Relaxed surfaces of TaNi5Be2 (P4/nmm)

Miller indices refer to the conventional cell with roughly a = 3.6 Å, c = 12.7 Å. A slab's termination, or an adsorbate's site, needn't be the most stable one. Unless it was free, the lattice is the bulk crystal's, which may come from another functional.

A (114) slab (16 Be, 40 Ni and 8 Ta atoms), relaxed in RPBE:
64
Lattice="5.1833 0 0 0 16.6174 0 0 0 21.6286" pbc="T T F"
Ni 1.274 5.692 7.46
Ni 3.909 5.692 7.46
Be 0 3.738 7.572
Be 2.592 3.759 7.607
Ni 0 7.94 7.552
Ta 2.592 7.949 7.742
Ni 1.311 1.887 7.763
Ni 3.872 1.887 7.763
Be 0 0.004 7.887
Ni 1.254 10.221 7.855
Ni 3.929 10.221 7.855
Be 2.592 16.561 7.9
Ni 0 12.502 7.996
Ta 2.592 12.456 8.092
Ni 1.257 14.716 8.188
Ni 3.927 14.716 8.188
Ni 1.296 4.02 9.435
Ni 3.887 4.02 9.435
Be 0 2.132 9.549
Be 2.592 2.084 9.539
Ta 0 6.337 9.527
Ni 2.592 6.248 9.583
Ni 1.279 0.224 9.766
Ni 3.905 0.224 9.766
Ni 1.308 8.556 9.845
Ni 3.875 8.556 9.845
Ta 0 10.857 9.944
Ni 2.592 10.851 10.042
Be 0 14.949 10.033
Be 2.592 15.002 9.968
Ni 1.308 13.091 10.224
Ni 3.875 13.091 10.224
Ni 1.284 2.359 11.405
Ni 3.899 2.359 11.405
Be 2.592 0.501 11.596
Ni 0 4.599 11.587
Be 0 0.448 11.661
Ta 2.592 4.594 11.685
Ni 1.284 6.894 11.783
Ni 3.899 6.894 11.783
Ni 1.313 15.226 11.863
Ni 3.87 15.226 11.863
Ni 0 9.202 12.046
Ta 2.592 9.113 12.102
Be 2.592 13.318 12.08
Be 0 13.367 12.09
Ni 1.295 11.43 12.194
Ni 3.888 11.43 12.194
Ni 1.335 0.734 13.441
Ni 3.848 0.734 13.441
Ta 0 2.995 13.537
Ni 2.592 2.948 13.632
Be 2.592 15.446 13.742
Be 0 15.506 13.728
Ni 1.338 5.229 13.774
Ni 3.845 5.229 13.774
Ta 0 7.502 13.887
Ni 1.281 13.564 13.866
Ni 3.903 13.564 13.866
Be 0 11.691 14.021
Ni 2.592 7.511 14.076
Be 2.592 11.712 14.057
Ni 1.318 9.759 14.169
Ni 3.866 9.759 14.169

A (114) slab with H added as an adsorbate (16 Be, 1 H, 40 Ni and 8 Ta atoms), relaxed in RPBE with the first 32 atoms held:
65
Lattice="5.1833 0 0 0 16.6174 0 0 0 21.6286" pbc="T T F"
Ni 1.274 5.692 6.21
Ni 3.909 5.692 6.21
Be 0 3.738 6.322
Ni 0 7.94 6.302
Be 2.592 3.759 6.357
Ni 1.311 1.887 6.513
Ni 3.872 1.887 6.513
Ta 2.592 7.949 6.492
Be 0 0.004 6.637
Ni 1.254 10.221 6.605
Ni 3.929 10.221 6.605
Ni 0 12.502 6.746
Be 2.592 16.561 6.65
Ta 2.592 12.456 6.842
Ni 1.257 14.716 6.938
Ni 3.927 14.716 6.938
Ni 1.296 4.02 8.185
Ni 3.887 4.02 8.185
Be 0 2.132 8.299
Be 2.592 2.084 8.289
Ni 2.592 6.248 8.333
Ta 0 6.337 8.277
Ni 1.279 0.224 8.516
Ni 3.905 0.224 8.516
Ni 1.308 8.556 8.595
Ni 3.875 8.556 8.595
Ta 0 10.857 8.694
Be 2.592 15.002 8.718
Ni 2.592 10.851 8.792
Be 0 14.949 8.783
Ni 1.308 13.091 8.974
Ni 3.875 13.091 8.974
Ni 1.285 2.363 10.154
Ni 3.898 2.363 10.154
Be 2.592 0.502 10.345
Ni 0 4.603 10.338
Be 0 0.454 10.415
Ta 2.592 4.595 10.435
Ni 1.284 6.897 10.535
Ni 3.899 6.897 10.535
Ni 1.309 15.222 10.613
Ni 3.874 15.222 10.613
Ta 2.592 9.115 10.849
Ni 0 9.199 10.794
Be 2.592 13.319 10.845
Be 0 13.37 10.817
Ni 1.29 11.434 10.942
Ni 3.893 11.434 10.942
Ni 1.339 0.747 12.189
Ni 3.845 0.747 12.189
Ta 0 2.997 12.289
Ni 2.592 2.956 12.382
Ni 1.339 5.231 12.526
Ni 3.845 5.231 12.526
Be 2.592 15.46 12.478
Be 0 15.552 12.46
Ta 0 7.495 12.638
Ni 1.266 13.584 12.638
Ni 3.918 13.584 12.638
Ni 2.592 7.512 12.823
Be 0 11.7 12.792
Be 2.592 11.706 12.771
Ni 1.319 9.757 12.915
Ni 3.864 9.757 12.915
H 0 13.103 13.667

A (114) slab with H added as an adsorbate (16 Be, 1 H, 40 Ni and 8 Ta atoms), relaxed in RPBE with the first 32 atoms held:
65
Lattice="5.1833 0 0 0 16.6174 0 0 0 21.6286" pbc="T T F"
Ni 1.274 5.692 6.21
Ni 3.909 5.692 6.21
Be 0 3.738 6.322
Ni 0 7.94 6.302
Be 2.592 3.759 6.357
Ni 1.311 1.887 6.513
Ni 3.872 1.887 6.513
Ta 2.592 7.949 6.492
Be 0 0.004 6.637
Ni 1.254 10.221 6.605
Ni 3.929 10.221 6.605
Ni 0 12.502 6.746
Be 2.592 16.561 6.65
Ta 2.592 12.456 6.842
Ni 1.257 14.716 6.938
Ni 3.927 14.716 6.938
Ni 1.296 4.02 8.185
Ni 3.887 4.02 8.185
Be 0 2.132 8.299
Be 2.592 2.084 8.289
Ni 2.592 6.248 8.333
Ta 0 6.337 8.277
Ni 1.279 0.224 8.516
Ni 3.905 0.224 8.516
Ni 1.308 8.556 8.595
Ni 3.875 8.556 8.595
Ta 0 10.857 8.694
Be 2.592 15.002 8.718
Ni 2.592 10.851 8.792
Be 0 14.949 8.783
Ni 1.308 13.091 8.974
Ni 3.875 13.091 8.974
Ni 1.285 2.359 10.153
Ni 3.898 2.359 10.153
Be 2.592 0.499 10.347
Ni 0 4.598 10.339
Be 0 0.451 10.416
Ta 2.592 4.59 10.435
Ni 1.284 6.895 10.535
Ni 3.899 6.895 10.535
Ni 1.306 15.225 10.607
Ni 3.877 15.225 10.607
Ta 2.592 9.112 10.849
Ni 0 9.205 10.802
Be 2.592 13.333 10.848
Be 0 13.368 10.818
Ni 1.299 11.443 10.945
Ni 3.885 11.443 10.945
Ni 1.334 0.727 12.19
Ni 3.849 0.727 12.19
Ta 0 2.98 12.286
Ni 2.592 2.944 12.379
Ni 1.338 5.22 12.526
Ni 3.845 5.22 12.526
Be 2.592 15.436 12.462
Be 0 15.488 12.514
Ta 0 7.484 12.637
Ni 1.261 13.54 12.644
Ni 3.922 13.54 12.644
Ni 2.592 7.502 12.823
Be 0 11.635 12.761
Be 2.592 11.689 12.794
Ni 1.322 9.74 12.923
Ni 3.861 9.74 12.923
H 0 14.174 13.58

A (114) slab with N added as an adsorbate (16 Be, 1 N, 40 Ni and 8 Ta atoms), relaxed in RPBE with the first 32 atoms held:
65
Lattice="5.1833 0 0 0 16.6174 0 0 0 21.6286" pbc="T T F"
Ni 1.274 5.692 6.21
Ni 3.909 5.692 6.21
Be 0 3.738 6.322
Ni 0 7.94 6.302
Be 2.592 3.759 6.357
Ni 1.311 1.887 6.513
Ni 3.872 1.887 6.513
Ta 2.592 7.949 6.492
Be 0 0.004 6.637
Ni 1.254 10.221 6.605
Ni 3.929 10.221 6.605
Ni 0 12.502 6.746
Be 2.592 16.561 6.65
Ta 2.592 12.456 6.842
Ni 1.257 14.716 6.938
Ni 3.927 14.716 6.938
Ni 1.296 4.02 8.185
Ni 3.887 4.02 8.185
Be 0 2.132 8.299
Be 2.592 2.084 8.289
Ni 2.592 6.248 8.333
Ta 0 6.337 8.277
Ni 1.279 0.224 8.516
Ni 3.905 0.224 8.516
Ni 1.308 8.556 8.595
Ni 3.875 8.556 8.595
Ta 0 10.857 8.694
Be 2.592 15.002 8.718
Ni 2.592 10.851 8.792
Be 0 14.949 8.783
Ni 1.308 13.091 8.974
Ni 3.875 13.091 8.974
Ni 3.899 2.37 10.14
Ni 1.287 2.349 10.175
Be 2.581 0.501 10.329
Ni 0.002 4.601 10.337
Be 0.007 0.454 10.395
Ta 2.59 4.604 10.43
Ni 1.283 6.898 10.532
Ni 3.898 6.897 10.53
Ni 1.312 15.225 10.639
Ni 3.875 15.221 10.616
Ni 0.004 9.203 10.8
Be 2.588 13.307 10.811
Be 0.007 13.355 10.814
Ta 2.594 9.115 10.853
Ni 3.889 11.418 10.944
Ni 1.291 11.444 10.96
Ni 3.847 0.807 12.133
Ni 1.326 0.718 12.236
Ta 0 3.014 12.275
Ni 2.585 2.968 12.365
Ni 1.335 5.233 12.525
Ni 3.839 5.232 12.525
Ta 5.178 7.487 12.636
Ni 3.903 13.442 12.574
Ni 1.28 13.545 12.625
Be 2.792 15.42 12.598
Be 4.972 15.511 12.585
Ni 2.59 7.503 12.823
Be 0.028 11.629 12.773
Be 2.558 11.663 12.798
Ni 1.317 9.721 12.934
Ni 3.867 9.742 12.929
N 1.291 15.506 12.983

A (114) slab with N added as an adsorbate (16 Be, 1 N, 40 Ni and 8 Ta atoms), relaxed in RPBE with the first 32 atoms held:
65
Lattice="5.1833 0 0 0 16.6174 0 0 0 21.6286" pbc="T T F"
Ni 1.274 5.692 6.21
Ni 3.909 5.692 6.21
Be 0 3.738 6.322
Ni 0 7.94 6.302
Be 2.592 3.759 6.357
Ni 1.311 1.887 6.513
Ni 3.872 1.887 6.513
Ta 2.592 7.949 6.492
Be 0 0.004 6.637
Ni 1.254 10.221 6.605
Ni 3.929 10.221 6.605
Ni 0 12.502 6.746
Be 2.592 16.561 6.65
Ta 2.592 12.456 6.842
Ni 1.257 14.716 6.938
Ni 3.927 14.716 6.938
Ni 1.296 4.02 8.185
Ni 3.887 4.02 8.185
Be 0 2.132 8.299
Be 2.592 2.084 8.289
Ni 2.592 6.248 8.333
Ta 0 6.337 8.277
Ni 1.279 0.224 8.516
Ni 3.905 0.224 8.516
Ni 1.308 8.556 8.595
Ni 3.875 8.556 8.595
Ta 0 10.857 8.694
Be 2.592 15.002 8.718
Ni 2.592 10.851 8.792
Be 0 14.949 8.783
Ni 1.308 13.091 8.974
Ni 3.875 13.091 8.974
Ni 1.289 2.357 10.147
Ni 3.905 2.356 10.148
Be 2.593 0.498 10.346
Ni 0.015 4.607 10.343
Be 0 0.45 10.412
Ta 2.608 4.592 10.432
Ni 1.328 6.876 10.52
Ni 3.925 6.893 10.542
Ni 1.308 15.227 10.603
Ni 3.869 15.228 10.601
Ta 2.565 9.113 10.831
Ni 5.166 9.205 10.789
Be 2.589 13.326 10.832
Be 5.17 13.362 10.841
Ni 1.279 11.439 10.937
Ni 3.866 11.416 10.959
Ni 1.338 0.732 12.188
Ni 3.848 0.729 12.188
Ta 0.009 2.983 12.281
Ni 2.6 2.926 12.375
Ni 1.366 5.184 12.532
Ni 3.862 5.178 12.523
Be 2.585 15.455 12.474
Be 5.181 15.524 12.462
Ni 1.268 13.582 12.61
Ni 3.895 13.601 12.615
Ta 0.038 7.47 12.734
Be 5.151 11.723 12.775
Be 2.582 11.757 12.795
Ni 2.563 7.497 12.903
Ni 1.265 9.829 12.877
Ni 3.835 9.841 12.979
N 3.933 8.257 13.932

A (114) slab (24 Be, 60 Ni and 12 Ta atoms), relaxed in r2SCAN:
96
Lattice="5.0941 0 0 0 16.3238 0 0 0 25.4895" pbc="T T F"
Ni 1.249 5.607 7.512
Ni 3.845 5.607 7.512
Be 0 3.678 7.565
Be 2.547 3.704 7.61
Ni 0 7.805 7.602
Ta 2.547 7.816 7.728
Ni 1.286 1.863 7.789
Ni 3.808 1.863 7.789
Be 0 16.311 7.814
Be 2.547 16.25 7.823
Ni 1.227 10.03 7.872
Ni 3.867 10.03 7.872
Ta 2.547 12.224 8.023
Ni 0 12.273 7.986
Ni 1.231 14.434 8.134
Ni 3.863 14.434 8.134
Ni 1.274 3.951 9.425
Ni 3.82 3.951 9.425
Be 2.547 2.062 9.538
Be 0 2.108 9.552
Ta 0 6.229 9.554
Ni 2.547 6.15 9.576
Ni 1.264 0.219 9.682
Ni 3.83 0.219 9.682
Ni 1.282 8.412 9.824
Ni 3.812 8.412 9.824
Ta 0 10.665 9.925
Be 0 14.679 9.92
Be 2.547 14.735 9.865
Ni 2.547 10.681 10.005
Ni 1.29 12.859 10.14
Ni 3.804 12.859 10.14
Ni 1.275 2.311 11.376
Ni 3.819 2.311 11.376
Be 0 0.438 11.498
Be 2.547 0.479 11.512
Ni 0 4.522 11.526
Ta 2.547 4.564 11.594
Ni 1.282 14.95 11.723
Ni 3.812 14.95 11.723
Ni 1.269 6.794 11.765
Ni 3.825 6.794 11.765
Be 2.547 13.098 11.95
Ta 2.547 9.01 11.969
Ni 0 9.088 11.986
Be 0 13.143 11.959
Ni 1.272 11.268 12.133
Ni 3.822 11.268 12.133
Ni 1.275 0.713 13.356
Ni 3.819 0.713 13.356
Ni 2.547 2.893 13.503
Ta 0 2.972 13.52
Be 0 15.207 13.54
Be 2.547 15.163 13.531
Ni 1.278 5.188 13.725
Ni 3.816 5.188 13.725
Ni 1.265 13.355 13.767
Ni 3.829 13.355 13.767
Ta 0 7.418 13.896
Ni 2.547 7.46 13.964
Be 0 11.503 13.978
Be 2.547 11.544 13.992
Ni 1.272 9.671 14.114
Ni 3.822 9.671 14.114
Ni 1.257 15.446 15.35
Ni 3.837 15.446 15.35
Ni 0 1.3 15.484
Ta 2.547 1.317 15.565
Be 0 13.57 15.625
Be 2.547 13.626 15.569
Ni 1.265 3.57 15.665
Ni 3.829 3.57 15.665
Ni 1.283 11.763 15.807
Ni 3.811 11.763 15.807
Ni 0 5.832 15.913
Ta 2.547 5.753 15.935
Be 2.547 9.874 15.937
Be 0 9.92 15.952
Ni 1.273 8.031 16.065
Ni 3.821 8.031 16.065
Ni 1.316 13.872 17.355
Ni 3.778 13.872 17.355
Ni 2.547 16.033 17.504
Ta 0 16.081 17.467
Ni 1.32 1.952 17.617
Ni 3.774 1.952 17.617
Ni 1.261 10.119 17.701
Ni 3.833 10.119 17.701
Be 2.547 11.995 17.675
Be 0 12.055 17.667
Ta 0 4.166 17.761
Ni 2.547 4.176 17.887
Be 0 8.278 17.879
Be 2.547 8.304 17.924
Ni 1.298 6.375 17.978
Ni 3.796 6.375 17.978

A (001) slab (4 Be, 10 Ni and 2 Ta atoms), relaxed in r2SCAN with the first 6 atoms held:
16
Lattice="3.6021 0 0 0 3.6021 0 0 0 26.335" pbc="T T F"
Ni 2.702 0.901 11.484
Ni 0.901 2.702 11.484
Ni 2.702 2.702 13.278
Ta 0.901 0.901 13.354
Ni 2.702 0.901 15.184
Ni 0.901 2.702 15.184
Be 0.901 0.901 7.641
Be 2.702 2.702 7.65
Ni 2.702 0.901 8.797
Ni 0.901 2.702 8.797
Be 0.901 0.901 10.137
Be 2.702 2.702 10.17
Ta 2.702 2.702 17.043
Ni 0.901 0.901 17.114
Ni 2.702 0.901 18.78
Ni 0.901 2.702 18.78

A (113) slab (20 Be, 50 Ni and 10 Ta atoms), relaxed in r2SCAN with the first 28 atoms held:
80
Lattice="5.0941 0 0 2.547 14.8679 0 0 0 25.4297" pbc="T T F"
Ni 3.821 9.632 10.727
Ni 6.368 9.632 10.727
Ni 2.547 7.342 10.84
Ta 5.094 7.407 10.879
Ni 1.274 5.148 11.01
Ni 3.821 5.148 11.01
Be 2.547 3.317 11.398
Be 5.094 3.362 11.425
Ni 1.274 1.543 11.82
Ni 3.821 1.543 11.82
Be 2.547 14.592 12.215
Be 5.094 14.638 12.242
Ni 3.821 12.806 12.629
Ni 6.368 12.806 12.629
Ta 2.547 10.547 12.76
Ni 5.094 10.613 12.8
Ni 3.821 8.323 12.912
Ni 6.368 8.323 12.912
Ni 5.094 6.033 13.025
Ta 2.547 6.098 13.064
Ni 1.274 3.839 13.195
Ni 3.821 3.839 13.195
Be 5.094 2.008 13.583
Be 2.547 2.053 13.61
Ni 1.274 0.234 14.005
Ni 3.821 0.234 14.005
Be 2.547 13.329 14.427
Be 5.094 13.283 14.4
Ni 1.265 4.225 7.593
Ni 3.829 4.225 7.593
Be 2.547 2.411 7.839
Be 5.094 2.326 7.858
Ni 1.32 0.564 8.316
Ni 3.774 0.564 8.316
Ni 5.094 13.243 8.412
Ta 2.547 13.205 8.456
Ni 3.863 10.989 8.597
Ni 6.325 10.989 8.597
Ni 5.094 8.728 8.689
Ni 1.258 6.548 8.822
Ni 3.837 6.548 8.822
Ta 2.547 8.739 8.752
Be 2.547 4.744 9.261
Be 5.094 4.699 9.255
Ni 1.276 2.871 9.633
Ni 3.818 2.871 9.633
Be 5.094 1.08 10.01
Be 2.547 1.05 10.058
Ta 5.094 11.888 10.543
Ni 3.81 14.115 10.464
Ni 6.379 14.115 10.464
Ni 2.547 11.928 10.602
Ni 3.824 11.499 14.832
Ni 6.364 11.498 14.832
Ta 5.094 9.21 15
Ni 2.547 9.281 14.983
Ni 1.278 7.004 15.074
Ni 3.815 7.004 15.074
Ni 2.547 4.718 15.215
Ta 5.094 4.75 15.28
Ni 1.288 2.535 15.356
Ni 3.806 2.535 15.356
Be 2.547 0.687 15.797
Be 5.094 0.727 15.758
Ni 3.818 13.732 16.232
Ni 6.37 13.732 16.232
Be 2.547 11.927 16.623
Be 5.094 11.974 16.689
Ni 3.849 10.075 16.95
Ni 6.339 10.075 16.95
Ta 2.547 7.871 17.059
Ni 1.225 5.663 17.228
Ni 3.868 5.663 17.228
Ni 5.094 7.905 17.169
Ni 5.094 3.421 17.409
Ta 2.547 3.482 17.374
Ni 1.229 1.264 17.493
Ni 3.865 1.264 17.493
Be 2.547 14.389 17.848
Be 5.094 14.481 17.831

A (100) slab (12 Be, 30 Ni and 6 Ta atoms), relaxed in r2SCAN:
48
Lattice="3.6021 0 0 0 12.7541 0 0 0 23.9051" pbc="T T F"
Be 2.702 4.965 7.329
Ta 2.702 1.932 7.48
Ni 0.901 6.271 7.482
Be 2.702 7.643 7.462
Ni 0.901 8.976 7.487
Ni 2.702 10.92 7.469
Ni 0.901 0.139 7.566
Ni 0.901 3.707 7.599
Ta 0.901 10.918 9.144
Ni 2.702 6.312 9.242
Be 0.901 7.646 9.194
Ni 2.702 9.028 9.211
Ni 2.702 0.083 9.253
Ni 0.901 1.917 9.262
Ni 2.702 3.684 9.299
Be 0.901 5.019 9.318
Ni 0.901 0.009 11.043
Be 2.702 7.716 11.008
Ni 0.901 9.044 10.999
Ni 2.702 10.85 11.01
Ta 2.702 1.835 11.114
Ni 0.901 3.701 11.106
Be 2.702 5.056 11.087
Ni 0.901 6.371 11.053
Be 0.901 7.698 12.818
Ni 2.702 9.053 12.799
Ta 0.901 10.919 12.792
Ni 0.901 1.904 12.896
Ni 2.702 3.71 12.906
Be 0.901 5.038 12.897
Ni 2.702 6.384 12.852
Ni 2.702 12.745 12.862
Be 2.702 7.735 14.587
Ni 0.901 9.07 14.606
Ni 2.702 10.838 14.643
Ni 0.901 3.726 14.694
Be 2.702 5.108 14.712
Ni 0.901 6.442 14.663
Ni 0.901 12.671 14.652
Ta 2.702 1.836 14.762
Ni 2.702 9.047 16.307
Ni 2.702 12.615 16.339
Ni 0.901 1.834 16.436
Ni 2.702 3.778 16.418
Be 0.901 5.111 16.443
Ni 2.702 6.483 16.423
Ta 0.901 10.822 16.426
Be 0.901 7.789 16.576

A (112) slab (20 Be, 50 Ni and 10 Ta atoms), relaxed in r2SCAN:
80
Lattice="5.0941 0 0 0 13.7338 0 0 0 26.3468" pbc="T T F"
Ni 1.244 2.472 7.589
Ni 3.85 2.472 7.589
Be 2.547 6.588 7.845
Be 0 6.643 7.868
Ni 0 0.323 7.998
Ta 2.547 0.348 8.06
Ni 1.267 4.948 8.355
Ni 3.827 4.948 8.355
Ni 1.232 11.898 8.532
Ni 3.862 11.898 8.532
Ni 0 9.704 8.904
Ta 2.547 9.74 9.005
Be 2.547 3.291 9.123
Be 0 3.273 9.178
Ni 1.282 7.522 9.341
Ni 3.812 7.522 9.341
Ni 1.278 1.547 9.878
Ni 3.817 1.547 9.878
Be 0 5.694 9.995
Be 2.547 5.748 10.016
Ta 0 13.09 10.319
Ni 2.547 13.152 10.367
Ni 1.284 4.037 10.806
Ni 3.81 4.037 10.806
Ni 1.284 10.912 10.86
Ni 3.81 10.912 10.86
Ni 2.547 8.668 11.233
Ta 0 8.751 11.231
Be 2.547 2.305 11.517
Be 0 2.367 11.529
Ni 1.269 6.521 11.722
Ni 3.825 6.521 11.722
Ni 1.268 0.603 12.229
Ni 3.826 0.603 12.229
Be 0 4.822 12.454
Be 2.547 4.788 12.457
Ta 2.547 12.144 12.732
Ni 0 12.212 12.758
Ni 1.275 3.088 13.173
Ni 3.819 3.088 13.173
Ni 1.264 9.955 13.173
Ni 3.83 9.955 13.173
Ni 0 7.697 13.588
Ta 2.547 7.766 13.615
Be 0 1.354 13.892
Be 2.547 1.388 13.89
Ni 1.268 5.573 14.118
Ni 3.826 5.573 14.118
Ni 1.269 13.389 14.625
Ni 3.825 13.389 14.625
Be 0 3.809 14.818
Be 2.547 3.871 14.83
Ta 0 11.159 15.116
Ni 2.547 11.242 15.114
Ni 1.284 2.139 15.541
Ni 3.81 2.139 15.541
Ni 1.284 8.998 15.487
Ni 3.81 8.998 15.487
Ta 0 6.819 16.028
Ni 2.547 6.758 15.98
Be 2.547 0.428 16.331
Be 0 0.482 16.351
Ni 1.278 4.629 16.469
Ni 3.817 4.629 16.469
Ni 1.282 12.388 17.006
Ni 3.812 12.388 17.006
Be 0 2.903 17.168
Be 2.547 2.885 17.224
Ta 2.547 10.17 17.342
Ni 0 10.206 17.443
Ni 1.232 8.012 17.815
Ni 3.862 8.012 17.815
Ni 1.267 1.228 17.992
Ni 3.827 1.228 17.992
Ta 2.547 5.828 18.287
Ni 0 5.853 18.349
Be 0 13.267 18.479
Be 2.547 13.322 18.501
Ni 1.244 3.704 18.757
Ni 3.85 3.704 18.757
